Relaxed structures: R-3m RbErS2(0001) on Pnma SrZnO2(001)

6 cells of RbErS2(0001) on 4 of SrZnO2(001), with [1-100] along [1-10]; the film is strained by −3.5% and −3.8% in the plane and +2.4% along its normal. The learned potential PET-MAD placed the film on the substrate, for up to three pairs of terminations. DFT then relaxed up to 6 Å on each side of the interface, with the rest of the substrate held and the rest of the film rigid, and the same atoms of each slab alone.

The interface (18 Er, 64 O, 18 Rb, 36 S, 32 Sr and 32 Zn atoms), relaxed in r2SCAN+rVV10:
200
Lattice="3.3329 5.7911 0 -9.9988 5.7911 0 0 0 60.48" pbc="T T F"
O -7.498 4.408 6.807
O -4.165 4.408 6.807
O -0.833 4.408 6.807
O 2.5 4.408 6.807
Zn -5.832 3.937 7.505
Zn -2.499 3.937 7.505
Zn 0.834 3.937 7.505
Zn -5.832 9.729 7.505
Sr -0.833 0.884 7.76
Sr -7.499 6.675 7.76
Sr -4.166 6.675 7.76
Sr -0.833 6.675 7.76
O -2.501 2.442 8.806
O 0.832 2.442 8.806
O -5.834 8.233 8.806
O -2.501 8.233 8.806
O -9.167 5.423 9.13
O -5.834 5.423 9.13
O -2.501 5.423 9.13
O 0.832 5.423 9.13
Sr -4.166 3.903 10.244
Sr -0.833 3.903 10.244
Sr -7.499 9.694 10.244
Sr -4.166 9.694 10.244
Zn -9.165 6.896 10.367
Zn -5.832 6.896 10.367
Zn -2.499 6.896 10.367
Zn 0.834 6.896 10.367
O -0.832 1.493 11.344
O -7.498 7.284 11.344
O -4.165 7.284 11.344
O -0.832 7.284 11.344
O -5.833 4.286 12.231
O -2.5 4.286 12.231
O 0.833 4.286 12.231
O -5.833 10.077 12.231
Zn -7.499 4.606 13.248
Zn -4.166 4.606 13.248
Zn -0.833 4.606 13.248
Zn 2.5 4.606 13.248
Sr -2.5 1.783 13.263
Sr 0.833 1.783 13.263
Sr -5.833 7.574 13.263
Sr -2.5 7.574 13.263
O -7.499 6.081 14.518
O -4.166 6.081 14.518
O -0.833 6.081 14.518
O 2.5 6.081 14.518
O -4.166 3.185 14.69
O -0.833 3.185 14.69
O -7.499 8.976 14.69
O -4.166 8.976 14.69
Sr -5.833 4.679 15.945
Sr -2.5 4.679 15.945
Sr 0.833 4.679 15.945
Sr -5.833 10.47 15.945
Zn -0.833 1.711 15.96
Zn -7.499 7.502 15.96
Zn -4.166 7.502 15.96
Zn -0.833 7.502 15.96
O -9.165 7.182 16.977
O -5.833 7.182 16.977
O -2.5 7.182 16.977
O 0.833 7.182 16.977
O -7.499 4.4 17.89
O -4.166 4.4 17.89
O -0.833 4.4 17.89
O 2.5 4.4 17.89
Sr -0.833 1.112 18.922
Zn -5.833 4.08 18.907
Zn -2.5 4.08 18.907
Zn 0.833 4.08 18.907
Sr -7.499 6.903 18.922
Sr -4.166 6.903 18.922
Sr -0.833 6.903 18.922
Zn -5.833 9.871 18.907
O -2.5 2.606 20.177
O 0.833 2.606 20.177
O -5.833 8.397 20.177
O -2.5 8.397 20.177
O -9.165 5.501 20.349
O -5.833 5.501 20.349
O -2.5 5.501 20.349
O 0.833 5.501 20.349
Sr -4.166 4.008 21.604
Sr -0.833 4.008 21.604
Zn -9.165 6.976 21.619
Zn -5.833 6.976 21.619
Zn -2.5 6.976 21.619
Zn 0.833 6.976 21.619
Sr -7.499 9.799 21.604
Sr -4.166 9.799 21.604
O -0.833 1.505 22.636
O -7.499 7.296 22.636
O -4.166 7.296 22.636
O -0.833 7.296 22.636
O -5.824 4.284 23.531
O -2.507 4.285 23.541
O 0.823 4.281 23.536
O -5.829 10.085 23.546
Zn -7.481 4.701 24.503
Zn -4.171 4.692 24.516
Zn -0.842 4.692 24.505
Zn 2.489 4.69 24.496
Sr -2.507 1.887 24.592
Sr 0.832 1.882 24.61
Sr -5.833 7.686 24.614
Sr -2.498 7.686 24.604
O 2.478 6.16 25.743
O -7.488 6.165 25.758
O -4.162 6.166 25.763
O -0.837 6.162 25.758
O -4.171 3.342 26.099
O -0.856 3.33 26.071
O -7.51 9.125 26.061
O -4.136 9.144 26.065
Sr -2.504 4.883 27.123
Sr 0.826 4.854 27.115
Sr -5.835 10.668 27.08
Sr -5.83 4.927 27.162
Zn -0.878 1.81 27.339
Zn -4.13 7.638 27.342
Zn -7.515 7.635 27.392
Zn -0.818 7.613 27.368
O -9.194 7.125 28.07
O -2.491 7.133 28.135
O -5.815 7.225 28.088
O 0.825 7.078 28.16
Rb -0.382 1.044 30.697
Rb -4.958 8.283 30.75
Rb -1.297 6.636 30.763
S -2.563 4.59 32.869
S -5.928 6.498 32.945
S -2.586 8.463 32.899
S -5.929 10.419 32.896
S 0.779 2.689 32.964
S 0.805 6.53 32.977
Er -3.676 2.686 34.406
Er -7.026 4.594 34.408
Er -0.352 4.597 34.419
Er -3.684 6.508 34.406
Er -7.011 8.46 34.419
Er -0.328 0.749 34.497
S -4.795 4.592 35.946
S -1.462 6.539 35.944
S -4.782 8.453 35.948
S -1.47 2.685 35.972
S 1.878 4.594 35.975
S -8.101 6.523 35.976
Rb 0.77 2.668 38.325
Rb -2.563 4.598 38.325
Rb -5.896 6.529 38.325
Rb 0.77 6.529 38.325
Rb -2.563 8.459 38.325
Rb -5.895 10.389 38.325
S -0.343 0.737 40.699
S -3.676 2.667 40.699
S -7.008 4.597 40.699
S -0.343 4.597 40.699
S -3.676 6.528 40.699
S -7.008 8.458 40.699
Er -1.452 2.668 42.22
Er -4.785 4.598 42.22
Er 1.881 4.598 42.22
Er -8.118 6.529 42.22
Er -1.452 6.529 42.22
Er -4.785 8.459 42.22
S 0.771 2.668 43.743
S -2.562 4.599 43.743
S -5.895 6.529 43.743
S 0.771 6.529 43.743
S -2.562 8.459 43.743
S -5.895 10.39 43.743
Rb -0.341 0.738 46.114
Rb -3.674 2.668 46.114
Rb -7.007 4.598 46.114
Rb -0.341 4.598 46.114
Rb -3.674 6.529 46.114
Rb -7.006 8.459 46.114
S -1.449 2.674 48.451
S -4.782 4.604 48.451
S 1.877 4.593 48.46
S -8.115 6.535 48.451
S -1.456 6.523 48.46
S -4.789 8.453 48.46
Er 0.763 2.654 50.017
Er -2.57 4.584 50.017
Er -5.903 6.515 50.017
Er 0.777 6.54 50.012
Er -2.556 8.47 50.012
Er -5.889 10.4 50.012
S -0.332 0.749 51.558
S -3.665 2.679 51.558
S -6.998 4.61 51.558
S -0.343 4.591 51.558
S -3.676 6.521 51.558
S -7.009 8.451 51.558
Rb 1.895 4.607 53.658
Rb -1.438 6.537 53.658
Rb -4.771 8.468 53.658

The strained slab of R-3m RbErS2(0001) alone (18 Er, 18 Rb and 36 S atoms), relaxed in r2SCAN+rVV10:
72
Lattice="3.3329 5.7911 0 -9.9988 5.7911 0 0 0 36" pbc="T T F"
Rb -0.271 0.857 6.616
Rb -1.391 6.423 6.669
Rb -4.923 8.468 6.67
S -2.58 4.557 8.713
S -5.933 6.499 8.713
S 0.803 6.514 8.743
S -2.58 8.441 8.685
S -5.935 10.415 8.744
S 0.766 2.672 8.757
Er -3.685 2.661 10.224
Er -7.014 4.589 10.224
Er -0.357 4.579 10.236
Er -3.698 6.495 10.22
Er -7.022 8.439 10.237
Er -0.342 0.745 10.336
S -4.8 4.577 11.747
S -1.467 6.523 11.745
S -4.786 8.445 11.745
S -1.48 2.672 11.782
S 1.868 4.58 11.78
S -8.104 6.509 11.782
Rb 0.764 2.656 14.135
Rb -2.568 4.586 14.135
Rb -5.901 6.516 14.135
Rb 0.764 6.516 14.135
Rb -2.568 8.447 14.135
Rb -5.901 10.377 14.135
S -0.349 0.724 16.508
S -3.681 2.655 16.508
S -7.014 4.585 16.508
S -0.349 4.585 16.508
S -3.681 6.515 16.508
S -7.014 8.446 16.508
Er -1.458 2.656 18.029
Er -4.791 4.586 18.029
Er 1.875 4.586 18.029
Er -8.124 6.516 18.029
Er -1.458 6.516 18.029
Er -4.791 8.447 18.029
S 0.765 2.656 19.552
S -2.568 4.586 19.552
S -5.901 6.517 19.552
S 0.765 6.517 19.552
S -2.568 8.447 19.552
S -5.901 10.377 19.552
Rb -0.347 0.725 21.923
Rb -3.679 2.656 21.923
Rb -7.012 4.586 21.923
Rb -0.347 4.586 21.923
Rb -3.679 6.516 21.923
Rb -7.012 8.447 21.923
S -1.455 2.662 24.261
S -4.788 4.592 24.261
S 1.871 4.58 24.269
S -8.121 6.522 24.261
S -1.462 6.511 24.269
S -4.795 8.441 24.269
Er 0.757 2.642 25.826
Er -2.576 4.572 25.826
Er -5.909 6.502 25.826
Er 0.771 6.527 25.822
Er -2.562 8.457 25.822
Er -5.895 10.388 25.822
S -0.338 0.737 27.367
S -3.671 2.667 27.367
S -7.003 4.597 27.367
S -0.349 4.578 27.367
S -3.682 6.509 27.367
S -7.015 8.439 27.367
Rb 1.889 4.595 29.467
Rb -1.444 6.525 29.467
Rb -4.777 8.455 29.467
